Relaxed structures from a DFT study of the aqueous equilibrium [Fe(H2O)6]³⁺ + C4H5NO4²⁻ ⇌ [Fe(C4H5NO4)(H2O)3]⁺ + 3 H2O; ligand, in any protonation state: iminodiacetate

They can include metastable forms and fragments. Learned potentials proposed many of the starting structures.

A dissolved species (4 C, 1 Fe, 11 H, 1 N and 7 O atoms, charge +1, sextet), relaxed in B3LYP-D4 in a continuum of water:
24
pbc="F F F"
Fe -0.479 -0.471 0.569
N 0.624 0.934 -0.684
C 2.035 0.908 -0.25
C 2.364 -0.326 0.583
O 1.339 -0.977 1.054
O 3.528 -0.639 0.816
C 0.366 0.561 -2.089
C -0.145 -0.87 -2.227
O -0.607 -1.411 -1.136
O -0.151 -1.434 -3.318
H 0.23 1.859 -0.502
H 2.722 0.966 -1.107
H 2.227 1.78 0.393
H -0.423 1.214 -2.49
H 1.262 0.695 -2.712
O -2.245 0.578 0.088
O -0.533 0.74 2.27
O -1.387 -2.076 1.535
H -2.839 0.883 0.795
H -2.807 0.157 -0.584
H 0.094 0.53 2.982
H -1.367 1.007 2.694
H -1.89 -2.709 0.994
H -1.92 -1.897 2.328

A dissolved species (4 C, 1 Fe, 13 H, 1 N and 8 O atoms, charge +1, sextet), relaxed in B3LYP-D4 in a continuum of water:
27
pbc="F F F"
Fe 0.497 0.297 -0.795
N -0.367 -0.706 0.968
C 0.043 -2.122 0.84
C 0.168 -2.532 -0.622
O 0.369 -1.552 -1.452
O 0.122 -3.713 -0.959
C -1.837 -0.578 1.135
C -2.277 0.815 1.589
O -2.312 1.779 0.692
O -2.615 1.023 2.744
H 0.096 -0.307 1.789
H 1.042 -2.24 1.288
H -0.646 -2.796 1.368
H -2.324 -0.833 0.183
H -2.177 -1.284 1.905
O -1.118 1.024 -1.439
O 2.451 -0.195 -0.061
O 1.553 1.023 -2.47
O 0.844 1.959 0.496
H -1.929 1.492 -0.212
H -1.067 1.78 -2.046
H 3.1 0.519 0.058
H 2.912 -0.902 -0.543
H 2.502 1.21 -2.371
H 1.172 1.769 -2.962
H 0.126 2.614 0.498
H 1.671 2.457 0.378

A dissolved species (4 C, 1 Fe, 13 H, 1 N and 8 O atoms, charge +1, sextet), relaxed in B3LYP-D4 in a continuum of water:
27
pbc="F F F"
Fe 0.949 -0.22 0.423
N -0.852 -0.488 -0.829
C -1.968 -0.788 0.086
C -1.452 -1.552 1.301
O -0.176 -1.453 1.512
O -2.222 -2.185 2.023
C -1.207 0.407 -1.95
C -1.452 1.866 -1.562
O -2.556 2.378 -1.671
O -0.418 2.572 -1.156
H -0.569 -1.371 -1.268
H -2.405 0.153 0.453
H -2.763 -1.361 -0.415
H -0.381 0.379 -2.674
H -2.12 0.041 -2.443
O 1.856 -1.869 -0.497
O 0.134 1.308 1.615
O 2.57 -0.257 1.773
O 1.593 1.036 -0.835
H 1.931 -2.688 0.021
H 2.72 -1.722 -0.918
H 0.55 2.186 1.58
H -0.041 1.112 2.551
H 3.009 -1.113 1.916
H 2.409 0.119 2.656
H 2.42 1.492 -0.608
H 0.44 2.016 -1.083

A dissolved species (4 C, 1 Fe, 13 H, 1 N and 8 O atoms, charge +1, sextet), relaxed in B3LYP-D4 in a continuum of water:
27
pbc="F F F"
Fe 0.464 0.899 0.311
N -1.128 -0.551 -0.124
C -1.089 -1.558 0.954
C -0.626 -0.91 2.256
O -0.01 0.224 2.123
O -0.818 -1.466 3.338
C -1.378 -1.1 -1.474
C -0.208 -1.867 -2.094
O -0.272 -3.069 -2.3
O 0.855 -1.178 -2.455
H -1.922 0.07 0.066
H -0.358 -2.341 0.698
H -2.068 -2.039 1.095
H -2.238 -1.784 -1.442
H -1.622 -0.257 -2.134
O 1.947 -0.61 0.326
O -1.034 2.375 0.495
O 0.729 1.211 -1.528
O 1.864 2.241 1.142
H 2.457 -0.724 1.146
H 2.587 -0.599 -0.404
H -0.935 3.155 -0.077
H -1.207 2.71 1.391
H 0.811 -0.193 -2.186
H 1.477 1.772 -1.792
H 1.672 2.545 2.046
H 2.05 3.042 0.622

A dissolved species (4 C, 1 Fe, 15 H, 1 N and 9 O atoms, charge +1, sextet), relaxed in B3LYP-D4 in a continuum of water:
30
pbc="F F F"
Fe 0.892 -1.464 -0.104
N -0.917 2.729 0.226
C 0.404 2.827 -0.461
C 1.046 1.471 -0.732
O 0.493 0.479 -0.132
O 2.037 1.42 -1.466
C -2.018 2.074 -0.552
C -2.328 0.683 0.01
O -2.129 0.504 1.241
O -2.764 -0.171 -0.803
H -1.2 3.68 0.496
H 0.267 3.376 -1.4
H 1.077 3.405 0.189
H -1.728 2.018 -1.608
H -2.918 2.698 -0.464
O 2.293 -1.233 1.496
O -0.548 -1.632 1.49
O -0.753 -1.839 -1.365
O 1.047 -3.588 0.072
O 2.23 -1.432 -1.38
H 2.438 -0.507 -1.63
H -1.206 -0.878 1.475
H 2.151 -1.761 2.3
H -1.56 -1.285 -1.168
H 1.95 -3.948 0.055
H -1.048 -2.764 -1.366
H 0.613 -3.986 0.845
H -0.21 -1.674 2.398
H -0.824 2.2 1.112
H 3.212 -1.402 1.226

A dissolved species (4 C, 1 Fe, 13 H, 1 N and 8 O atoms, charge +1, sextet), relaxed in B3LYP-D4 in a continuum of water:
27
pbc="F F F"
Fe -0.607 -0.127 -0.238
N 1.213 0.472 0.952
C 1.722 1.703 0.339
C 0.545 2.546 -0.128
O -0.555 1.883 -0.305
O 0.656 3.753 -0.339
C 2.153 -0.649 0.999
C 1.956 -1.546 -0.217
O 0.83 -1.388 -0.839
O 2.804 -2.377 -0.542
H 0.868 0.683 1.891
H 2.319 1.448 -0.551
H 2.361 2.275 1.028
H 1.944 -1.26 1.889
H 3.199 -0.313 1.056
O -2.728 0.461 -0.177
O -0.743 0.192 -2.371
O -1.033 -0.954 1.679
O -1.753 -1.986 -0.708
H -3.301 -0.041 0.425
H -2.809 1.392 0.089
H -1.431 0.829 -2.627
H -0.913 -0.609 -2.893
H -1.786 -1.569 1.642
H -1.228 -0.332 2.401
H -2.514 -1.868 -1.3
H -1.166 -2.617 -1.156

A dissolved species (4 C, 1 Fe, 11 H, 1 N and 7 O atoms, charge +1, sextet), relaxed in B3LYP-D4 in a continuum of water:
24
pbc="F F F"
Fe -0.282 -1.05 0.402
N 0.419 0.283 -1.214
C 0.925 1.55 -0.667
C 0.392 1.792 0.721
O -0.117 0.893 1.391
O 0.548 3.013 1.163
C -0.713 0.406 -2.155
C -2.059 0.181 -1.471
O -2.017 -0.458 -0.344
O -3.102 0.555 -2.008
H 1.188 -0.208 -1.672
H 0.69 2.409 -1.312
H 2.021 1.5 -0.571
H -0.617 -0.38 -2.919
H -0.711 1.378 -2.668
O -0.132 -2.692 -0.417
O 1.732 -1.161 1.115
O -1.147 -1.619 2.222
H 0.233 3.097 2.086
H 0.685 -3.211 -0.355
H 1.95 -0.688 1.936
H 2.101 -2.055 1.209
H -0.943 -2.513 2.547
H -1.044 -1.02 2.981

A dissolved species (4 C, 1 Fe, 15 H, 1 N and 9 O atoms, charge +1, sextet), relaxed in B3LYP-D4 in a continuum of water:
30
pbc="F F F"
Fe 1.339 -1.495 0.413
N -0.982 2.153 -0.205
C -0.894 1.54 -1.565
C 0.168 0.448 -1.603
O 0.815 0.265 -0.518
O 0.317 -0.204 -2.651
C -2.338 2.193 0.412
C -2.787 0.814 0.918
O -1.874 -0.029 1.185
O -4.01 0.641 1.061
H -0.597 3.106 -0.231
H -0.665 2.32 -2.303
H -1.861 1.089 -1.826
H -3.047 2.596 -0.321
H -2.289 2.877 1.272
O 3.182 -0.482 0.597
O 1.676 -2.213 -1.549
O -0.648 -2.159 0.172
O 0.546 -0.6 2.153
O 2.046 -2.99 1.22
H -0.346 1.605 0.405
H 3.156 0.487 0.525
H 3.732 -0.694 1.37
H 1.291 -1.537 -2.175
H 2.608 -2.335 -1.794
H -0.872 -2.469 -0.721
H -1.306 -1.451 0.409
H 1.107 0.105 2.517
H -0.331 -0.183 1.936
H 2.865 -3.397 0.899

A dissolved species (4 C, 1 Fe, 11 H, 1 N and 7 O atoms, charge +1, sextet), relaxed in B3LYP-D4 in a continuum of water:
24
pbc="F F F"
Fe -0.365 0.462 -0.66
N 0.571 -0.426 1.098
C 1.54 -1.431 0.617
C 1.272 -1.857 -0.825
O 0.5 -1.065 -1.512
O 1.799 -2.861 -1.293
C -0.507 -0.926 1.973
C -1.831 -1.079 1.232
O -1.912 -0.454 0.093
O -2.758 -1.719 1.72
H 1.073 0.327 1.572
H 2.547 -0.989 0.628
H 1.554 -2.318 1.265
H -0.235 -1.882 2.443
H -0.681 -0.194 2.777
O 1.403 1.577 -0.962
O -1.298 0.971 -2.447
O -0.982 2.202 0.318
H -1.922 2.268 0.557
H 1.989 1.25 -1.664
H -0.929 0.607 -3.271
H 1.355 2.542 -1.068
H -1.486 1.91 -2.616
H -0.7 3.084 0.024

A dissolved species (4 C, 1 Fe, 13 H, 1 N and 8 O atoms, charge +1, sextet), relaxed in B3LYP-D4 in a continuum of water:
27
pbc="F F F"
Fe 0.626 -0.208 0.085
N -1.595 0.028 -0.258
C -1.748 0.532 -1.626
C -0.691 -0.108 -2.511
O 0.337 -0.573 -1.872
O -0.808 -0.148 -3.736
C -2.161 0.87 0.797
C -1.089 1.796 1.357
O 0.13 1.453 1.086
O -1.386 2.773 2.044
H -1.982 -0.917 -0.202
H -2.756 0.345 -2.026
H -1.572 1.62 -1.635
H -3.021 1.457 0.443
H -2.504 0.232 1.625
O 2.063 -0.225 1.795
O 2.068 1.15 -0.778
O -0.186 -1.673 1.404
O 2.075 -1.8 -0.378
H 2.998 -0.324 1.549
H 2.003 0.623 2.264
H 2.639 1.598 -0.132
H 2.667 0.728 -1.416
H 0.49 -2.025 2.009
H -0.614 -2.447 1
H 1.816 -2.27 -1.188
H 2.201 -2.484 0.3

A dissolved species (4 C, 1 Fe, 15 H, 1 N and 9 O atoms, charge +1, sextet), relaxed in B3LYP-D4 in a continuum of water:
30
pbc="F F F"
Fe -0.114 -1.631 0.277
N 0.281 2.97 -0.451
C -0.379 2.294 -1.609
C -0.796 0.851 -1.341
O 0.017 0.145 -0.651
O -1.863 0.448 -1.832
C 1.628 2.487 -0.013
C 1.499 1.61 1.236
O 2.474 0.875 1.515
O 0.422 1.712 1.892
H 0.338 3.97 -0.682
H -1.262 2.888 -1.871
H 0.325 2.307 -2.454
H 2.109 1.942 -0.833
H 2.235 3.369 0.235
O -0.696 -3.402 1.298
O 0.364 -2.709 -1.491
O 1.61 -1.731 0.907
O -0.944 -0.55 1.889
O -2.108 -1.841 -0.528
H -0.325 2.902 0.39
H -1.327 -3.986 0.845
H 0.03 -3.97 1.605
H 1.172 -3.248 -1.45
H -0.33 -3.284 -1.856
H 2.014 -0.879 1.189
H -0.446 0.312 2.014
H -0.901 -1.021 2.737
H -2.218 -1.037 -1.109
H -2.809 -1.792 0.141

A dissolved species (4 C, 1 Fe, 13 H, 1 N and 8 O atoms, charge +1, sextet), relaxed in B3LYP-D4 in a continuum of water:
27
pbc="F F F"
Fe 0.216 0.847 -0.605
N -0.059 -1.138 0.288
C -1.38 -1.476 0.871
C -1.673 -0.857 2.239
O -1.916 -1.57 3.202
O -1.694 0.452 2.356
C 1.098 -1.395 1.171
C 1.76 -0.093 1.614
O 1.478 0.95 0.891
O 2.536 -0.071 2.567
H 0.031 -1.718 -0.55
H -1.457 -2.564 0.996
H -2.158 -1.146 0.167
H 0.823 -1.994 2.05
H 1.86 -1.961 0.614
O -1.002 0.169 -2.205
O 0.922 2.603 -1.538
O -1.25 1.704 0.193
O 1.741 -0.13 -1.78
H -1.551 0.965 1.478
H -0.603 -0.02 -3.071
H -1.813 0.675 -2.38
H 1.46 2.514 -2.343
H 0.274 3.306 -1.712
H -2.054 1.875 -0.324
H 2.646 0.019 -1.458
H 1.763 0.054 -2.734

A dissolved species with 12 outer waters (4 C, 1 Fe, 35 H, 1 N and 19 O atoms, charge +1, sextet), relaxed in B3LYP-D4 in a continuum of water:
60
pbc="F F F"
Fe 0.608 1.042 -0.17
N 1.451 2.734 -1.318
C 2.777 3.003 -0.736
C 3.377 1.745 -0.116
O 2.558 0.769 0.086
O 4.569 1.706 0.212
C 1.428 2.398 -2.755
C 0.792 1.04 -3.028
O 0.502 0.323 -1.998
O 0.582 0.664 -4.188
H 0.834 3.53 -1.144
H 3.475 3.425 -1.474
H 2.667 3.734 0.078
H 0.877 3.162 -3.323
H 2.452 2.365 -3.158
O -1.346 1.705 -0.395
O 0.581 2.092 1.583
O 0.155 -0.809 0.566
H -1.817 1.84 0.463
H -1.924 1.115 -0.962
H 1.215 1.808 2.324
H -0.316 2.193 1.987
H -0.153 -1.484 -0.109
H -0.502 -0.801 1.335
O -2.884 0.091 -1.842
H -3.596 0.547 -2.316
H -2.365 -0.397 -2.535
O 4.337 0.014 2.538
H 4.526 0.496 1.705
H 3.727 -0.71 2.278
O -0.688 -2.589 -1.22
H -0.142 -3.38 -1.343
H -0.837 -2.206 -2.123
O 2.126 1.367 3.553
H 2.966 0.973 3.214
H 1.646 0.6 3.938
O -1.339 -1.352 -3.562
H -0.652 -0.748 -3.92
H -1.74 -1.827 -4.328
O -3.406 -2.464 2.351
H -4.269 -2.166 2.675
H -3.452 -2.379 1.362
O 0.802 -1.011 4.243
H 1.368 -1.487 3.588
H 0.909 -1.481 5.084
O -1.414 -0.672 2.66
H -2.131 -1.358 2.671
H -0.765 -0.879 3.373
O -2.02 1.898 2.218
H -2.642 2.345 2.812
H -1.937 0.956 2.52
O -3.327 -2.284 -0.359
H -3.359 -1.396 -0.775
H -2.424 -2.59 -0.591
O 2.285 -1.88 2.094
H 2.432 -2.813 1.878
H 1.622 -1.558 1.443
O -2.472 -2.688 -5.685
H -3.441 -2.629 -5.694
H -2.287 -3.641 -5.668
